Relaxed structures: I4/mmm Pr2O2Te(103) on P4mm BaTiO3(210)

2 cells of Pr2O2Te(103) on 2 of BaTiO3(210), with [010] along [001]; the film is strained by −0.3% and −1.0% in the plane and +0.8% along its normal. The learned potential PET-MAD placed the film on the substrate, for up to three pairs of terminations. DFT then relaxed up to 6 Å on each side of the interface, with the rest of the substrate held and the rest of the film rigid, and the same atoms of each slab alone.

The interface (22 Ba, 94 O, 28 Pr, 14 Te and 22 Ti atoms), relaxed in r2SCAN+rVV10:
180
Lattice="4.0379 0 0 0 17.7819 0 0 0 53.76" pbc="T T F"
O 1.963 1.147 7.024
O 1.963 10.038 7.024
Ba 4.011 5.435 7.156
Ba 4.011 14.326 7.156
O 3.969 2.899 7.812
O 3.969 11.79 7.812
O 1.975 7.042 7.878
O 1.975 15.933 7.878
Ti 2.055 2.573 8.001
Ti 2.055 11.464 8.001
Ba 0.012 0.02 8.456
Ba 0.012 8.911 8.456
O 1.955 4.552 8.611
O 1.955 13.443 8.611
Ti 2.047 6.312 9.587
O 3.962 6.265 9.619
Ti 2.047 15.203 9.587
O 3.962 15.156 9.619
O 1.974 1.81 9.663
O 1.974 10.701 9.663
O 1.954 8.04 10.505
O 1.954 16.931 10.505
Ba 0.009 3.605 10.558
Ba 0.009 12.496 10.558
Ti 2.115 0.859 11.424
O 3.939 0.886 11.385
O 1.971 5.321 11.425
Ti 2.115 9.75 11.424
O 3.939 9.777 11.385
O 1.971 14.212 11.425
O 1.974 2.667 12.294
Ba 0.013 7.113 12.294
O 1.974 11.558 12.294
Ba 0.013 16.004 12.294
O 1.974 0 13.184
Ti 2.087 4.446 13.184
O 3.953 4.446 13.184
O 1.974 8.891 13.184
Ti 2.087 13.336 13.184
O 3.953 13.336 13.184
Ba 0.013 1.778 14.073
O 1.974 6.224 14.073
Ba 0.013 10.669 14.073
O 1.974 15.115 14.073
O 1.974 3.556 14.962
Ti 2.087 8.002 14.962
O 3.953 8.002 14.962
O 1.974 12.447 14.962
Ti 2.087 16.893 14.962
O 3.953 16.893 14.962
O 1.974 0.889 15.851
Ba 0.013 5.335 15.851
O 1.974 9.78 15.851
Ba 0.013 14.225 15.851
Ti 2.087 2.667 16.74
O 3.953 2.667 16.74
O 1.974 7.113 16.74
Ti 2.087 11.558 16.74
O 3.953 11.558 16.74
O 1.974 16.004 16.74
Ba 0.013 0 17.629
O 1.974 4.446 17.629
Ba 0.013 8.891 17.629
O 1.974 13.336 17.629
O 1.974 1.778 18.518
Ti 2.087 6.224 18.518
O 3.953 6.224 18.518
O 1.974 10.669 18.518
Ti 2.087 15.115 18.518
O 3.953 15.115 18.518
Ba 0.013 3.556 19.407
O 1.974 8.002 19.407
Ba 0.013 12.447 19.407
O 1.974 16.893 19.407
Ti 2.087 0.889 20.296
O 3.953 0.889 20.296
O 1.974 5.335 20.296
Ti 2.087 9.78 20.296
O 3.953 9.78 20.296
O 1.974 14.225 20.296
O 1.942 2.709 21.224
Ba 0.008 7.141 21.187
O 2 11.606 21.23
Ba 0.022 16.034 21.189
O 1.949 0.039 21.998
O 1.98 8.931 21.995
Ti 2.054 4.477 22.069
O 3.883 4.454 22.132
Ti 2.152 13.372 22.062
O 3.994 13.355 22.108
Ba 3.966 1.74 22.886
Ba 0.065 10.634 22.893
O 1.948 6.214 22.986
O 1.972 15.1 22.98
O 3.969 7.987 23.763
O 3.913 16.882 23.778
Ti 2.129 7.944 23.911
Ti 2.098 16.832 23.914
O 1.769 3.628 23.993
O 2.198 12.525 24.011
O 1.877 0.935 24.574
O 2.079 9.835 24.573
Ba 3.978 5.417 24.84
Ba 0.091 14.287 24.835
Ti 1.817 2.424 25.48
Ti 2.167 11.317 25.49
O 2.051 7.244 25.588
O 1.898 16.134 25.584
O 3.615 2.793 25.807
O 0.365 11.681 25.818
O 1.491 1.676 27.247
O 2.488 10.559 27.253
Pr 2.613 8.114 27.763
Pr 1.36 17.009 27.754
Te 1.098 5.188 28.143
Te 2.873 14.075 28.129
Pr 3.493 2.418 28.209
Pr 0.485 11.306 28.216
O 3.348 0.093 28.582
O 0.627 8.98 28.589
O 2.797 7.583 30.137
O 1.177 16.473 30.131
Pr 2.92 5.345 30.919
Pr 1.055 14.237 30.917
Pr 3.201 17.328 30.944
Te 1.224 2.374 31.009
Pr 0.774 8.436 30.951
Te 2.75 11.266 31.01
O 0.899 6.226 31.734
O 3.075 15.117 31.731
O 2.996 4.78 33.229
O 0.977 13.671 33.229
Pr 2.995 2.487 33.927
Pr 0.977 11.378 33.927
Pr 0.978 5.699 34.024
Te 2.996 8.537 33.974
Pr 2.997 14.589 34.024
Te 0.978 17.428 33.974
O 0.976 3.401 34.726
O 2.995 12.292 34.726
O 2.996 1.989 36.22
O 0.977 10.88 36.22
Pr 0.977 8.587 36.917
Pr 2.995 17.477 36.917
Pr 0.978 2.907 37.015
Te 2.996 5.746 36.964
Pr 2.997 11.798 37.015
Te 0.978 14.637 36.964
O 0.976 0.61 37.716
O 2.995 9.5 37.716
O 0.977 8.088 39.21
O 2.996 16.98 39.21
Pr 0.977 5.795 39.907
Pr 2.995 14.686 39.907
Pr 0.978 0.116 40.005
Te 2.996 2.955 39.954
Pr 2.997 9.007 40.005
Te 0.978 11.846 39.954
O 2.995 6.709 40.707
O 0.976 15.6 40.707
O 0.977 5.319 42.215
O 2.996 14.21 42.215
Pr 0.974 3.061 42.86
Pr 2.993 11.952 42.86
Te 2.995 0.2 42.999
Te 0.976 9.091 42.999
Pr 2.994 6.246 43.06
Pr 0.975 15.137 43.06
O 2.995 3.936 43.705
O 0.976 12.827 43.705
O 0.974 2.598 45.216
O 2.993 11.489 45.216
Pr 0.97 0.366 45.959
Pr 2.992 3.519 45.977
Te 0.972 6.307 45.978
Pr 2.989 9.257 45.959
Pr 0.973 12.41 45.977
Te 2.99 15.198 45.978
O 2.995 1.25 46.684
O 0.976 10.141 46.684

The strained slab of I4/mmm Pr2O2Te(103) alone (28 O, 28 Pr and 14 Te atoms), relaxed in r2SCAN+rVV10:
70
Lattice="4.0379 0 0 0 17.7819 0 0 0 33.6" pbc="T T F"
O 0.976 1.437 7.082
O 2.994 10.328 7.082
Pr 2.995 2.317 7.841
Te 0.975 5.283 7.84
Pr 0.975 11.208 7.841
Te 2.995 14.174 7.84
Pr 2.994 8.083 7.852
Pr 0.976 16.974 7.853
O 2.995 0.101 8.592
O 0.975 8.992 8.592
O 2.994 7.646 10.106
O 0.976 16.537 10.107
Pr 2.994 5.346 10.733
Pr 0.976 14.237 10.732
Te 0.976 2.47 10.778
Te 2.994 11.361 10.778
Pr 0.975 8.506 10.922
Pr 2.995 17.397 10.922
O 0.975 6.252 11.576
O 2.995 15.143 11.576
O 2.995 4.833 13.063
O 0.976 13.724 13.063
Pr 2.994 2.54 13.76
Te 2.995 8.591 13.807
Pr 0.975 11.431 13.76
Te 0.976 17.482 13.807
Pr 0.976 5.752 13.858
Pr 2.995 14.643 13.858
O 0.974 3.454 14.559
O 2.993 12.345 14.559
O 2.995 2.042 16.053
O 0.976 10.933 16.053
Pr 0.976 2.961 16.848
Te 2.995 5.8 16.797
Pr 0.975 8.64 16.75
Pr 2.995 11.852 16.848
Te 0.976 14.691 16.797
Pr 2.994 17.531 16.75
O 0.974 0.663 17.55
O 2.993 9.554 17.55
O 0.976 8.142 19.043
O 2.995 17.033 19.043
Pr 0.975 5.849 19.741
Pr 2.994 14.74 19.741
Pr 0.976 0.17 19.838
Te 2.995 3.008 19.788
Pr 2.995 9.061 19.838
Te 0.976 11.899 19.788
O 2.993 6.763 20.54
O 0.974 15.654 20.54
O 0.975 5.373 22.049
O 2.994 14.264 22.049
Pr 0.973 3.114 22.694
Pr 2.992 12.005 22.694
Te 2.993 0.254 22.832
Te 0.975 9.145 22.832
Pr 2.992 6.3 22.893
Pr 0.973 15.191 22.893
O 2.993 3.989 23.538
O 0.974 12.88 23.538
O 0.972 2.651 25.049
O 2.991 11.542 25.049
Pr 0.968 0.419 25.792
Pr 2.99 3.572 25.81
Te 0.97 6.361 25.811
Pr 2.987 9.31 25.792
Pr 0.971 12.463 25.81
Te 2.989 15.252 25.811
O 2.993 1.303 26.517
O 0.974 10.194 26.517

The interface (22 Ba, 94 O, 28 Pr, 14 Te and 22 Ti atoms), relaxed in r2SCAN+rVV10:
180
Lattice="4.0379 0 0 0 17.7819 0 0 0 53.76" pbc="T T F"
O 3.878 2.6 6.915
O 3.878 11.491 6.915
Ti 2.057 2.871 7.347
Ti 2.057 11.762 7.347
O 1.995 7.292 7.358
O 1.995 16.182 7.358
Ba 4.03 8.812 7.995
Ba 4.03 17.703 7.995
O 1.975 4.438 8.093
O 1.975 13.329 8.093
O 1.952 1.781 8.748
O 1.952 10.672 8.748
Ti 2.083 6.333 8.803
Ti 2.083 15.224 8.803
O 3.945 6.262 9.028
O 3.945 15.153 9.028
Ba 0.004 3.646 9.935
O 1.95 8.058 9.906
Ba 0.004 12.537 9.935
O 1.95 16.949 9.906
O 3.93 0.906 10.699
O 3.93 9.797 10.699
Ti 2.094 0.82 10.836
O 1.968 5.273 10.849
Ti 2.094 9.711 10.836
O 1.968 14.164 10.849
O 1.96 2.625 11.622
Ba 0.011 7.054 11.617
O 1.96 11.516 11.622
Ba 0.011 15.945 11.617
O 1.974 0 12.55
Ti 2.087 4.446 12.55
O 3.953 4.446 12.55
O 1.974 8.891 12.55
Ti 2.087 13.336 12.55
O 3.953 13.336 12.55
Ba 0.013 1.778 13.439
O 1.974 6.224 13.439
Ba 0.013 10.669 13.439
O 1.974 15.115 13.439
O 1.974 3.556 14.328
Ti 2.087 8.002 14.328
O 3.953 8.002 14.328
O 1.974 12.447 14.328
Ti 2.087 16.893 14.328
O 3.953 16.893 14.328
O 1.974 0.889 15.217
Ba 0.013 5.335 15.217
O 1.974 9.78 15.217
Ba 0.013 14.225 15.217
Ti 2.087 2.667 16.106
O 3.953 2.667 16.106
O 1.974 7.113 16.106
Ti 2.087 11.558 16.106
O 3.953 11.558 16.106
O 1.974 16.004 16.106
Ba 0.013 0 16.995
O 1.974 4.446 16.995
Ba 0.013 8.891 16.995
O 1.974 13.336 16.995
O 1.974 1.778 17.884
Ti 2.087 6.224 17.884
O 3.953 6.224 17.884
O 1.974 10.669 17.884
Ti 2.087 15.115 17.884
O 3.953 15.115 17.884
Ba 0.013 3.556 18.773
O 1.974 8.002 18.773
Ba 0.013 12.447 18.773
O 1.974 16.893 18.773
Ti 2.087 0.889 19.662
O 3.953 0.889 19.662
O 1.974 5.335 19.662
Ti 2.087 9.78 19.662
O 3.953 9.78 19.662
O 1.974 14.225 19.662
O 1.963 2.689 20.573
Ba 0.017 7.128 20.552
O 1.972 11.582 20.575
Ba 0.007 16.021 20.55
O 1.961 0.034 21.393
Ti 2.105 4.48 21.42
O 1.975 8.925 21.396
Ti 2.116 13.373 21.418
O 3.929 4.439 21.481
O 3.94 13.334 21.477
Ba 4.019 1.747 22.297
O 1.97 6.199 22.31
Ba 0.017 10.64 22.302
O 1.942 15.089 22.312
O 3.986 7.968 23.149
O 3.94 16.863 23.148
Ti 2.087 7.917 23.218
Ti 2.039 16.806 23.219
O 1.935 3.581 23.3
O 2.018 12.473 23.303
O 1.886 0.849 24.14
O 2.083 9.745 24.141
Ba 4.013 5.362 24.409
Ba 0.019 14.254 24.415
Ti 1.994 2.678 24.889
O 1.974 7.162 24.897
Ti 1.999 11.574 24.894
O 1.995 16.054 24.902
O 3.852 2.507 25.156
O 0.13 11.402 25.161
Ba 0.043 8.773 25.683
Ba 3.964 17.659 25.686
O 1.794 4.004 26.11
O 2.186 12.905 26.109
O 3.746 6.079 27.14
O 0.243 14.969 27.143
Pr 3.642 3.637 27.823
Pr 0.349 12.528 27.827
Pr 1.736 6.608 28.072
Pr 2.253 15.498 28.073
Te 1.706 0.965 28.19
Te 2.292 9.856 28.189
O 1.565 4.522 28.812
O 2.426 13.412 28.815
O 3.411 3.155 30.25
O 0.581 12.045 30.251
Pr 3.223 0.928 31.049
Te 3.329 6.869 31.004
Pr 0.769 9.818 31.049
Te 0.663 15.759 31.006
Pr 1.369 4.024 31.078
Pr 2.623 12.915 31.081
O 1.189 1.794 31.859
O 2.803 10.684 31.859
O 3.005 0.371 33.352
O 0.986 9.262 33.352
Pr 0.985 6.968 34.05
Pr 3.004 15.859 34.05
Pr 0.986 1.289 34.147
Te 3.005 4.128 34.097
Pr 3.005 10.18 34.147
Te 0.986 13.019 34.097
O 3.004 7.882 34.849
O 0.985 16.773 34.849
O 0.986 6.47 36.342
O 3.005 15.361 36.342
Pr 0.985 4.177 37.04
Pr 3.004 13.068 37.04
Te 3.005 1.337 37.087
Pr 3.005 7.389 37.137
Te 0.986 10.228 37.087
Pr 0.986 16.28 37.137
O 3.004 5.091 37.839
O 0.985 13.982 37.839
O 0.986 3.679 39.332
O 3.005 12.57 39.332
Pr 0.985 1.386 40.03
Pr 3.004 10.277 40.03
Pr 3.005 4.598 40.127
Te 0.986 7.436 40.077
Pr 0.986 13.489 40.127
Te 3.005 16.327 40.077
O 3.004 2.3 40.829
O 0.985 11.191 40.829
O 0.986 0.91 42.338
O 3.005 9.801 42.338
Pr 3.002 7.543 42.983
Pr 0.983 16.433 42.983
Te 0.985 4.682 43.122
Te 3.004 13.573 43.122
Pr 3.003 1.837 43.183
Pr 0.984 10.728 43.183
O 0.984 8.418 43.828
O 3.003 17.308 43.828
O 3.002 7.079 45.339
O 0.983 15.97 45.339
Te 0.98 1.898 46.101
Pr 2.998 4.848 46.082
Pr 0.982 8.001 46.099
Te 2.999 10.789 46.101
Pr 0.979 13.739 46.082
Pr 3 16.892 46.099
O 0.985 5.731 46.807
O 3.004 14.622 46.807
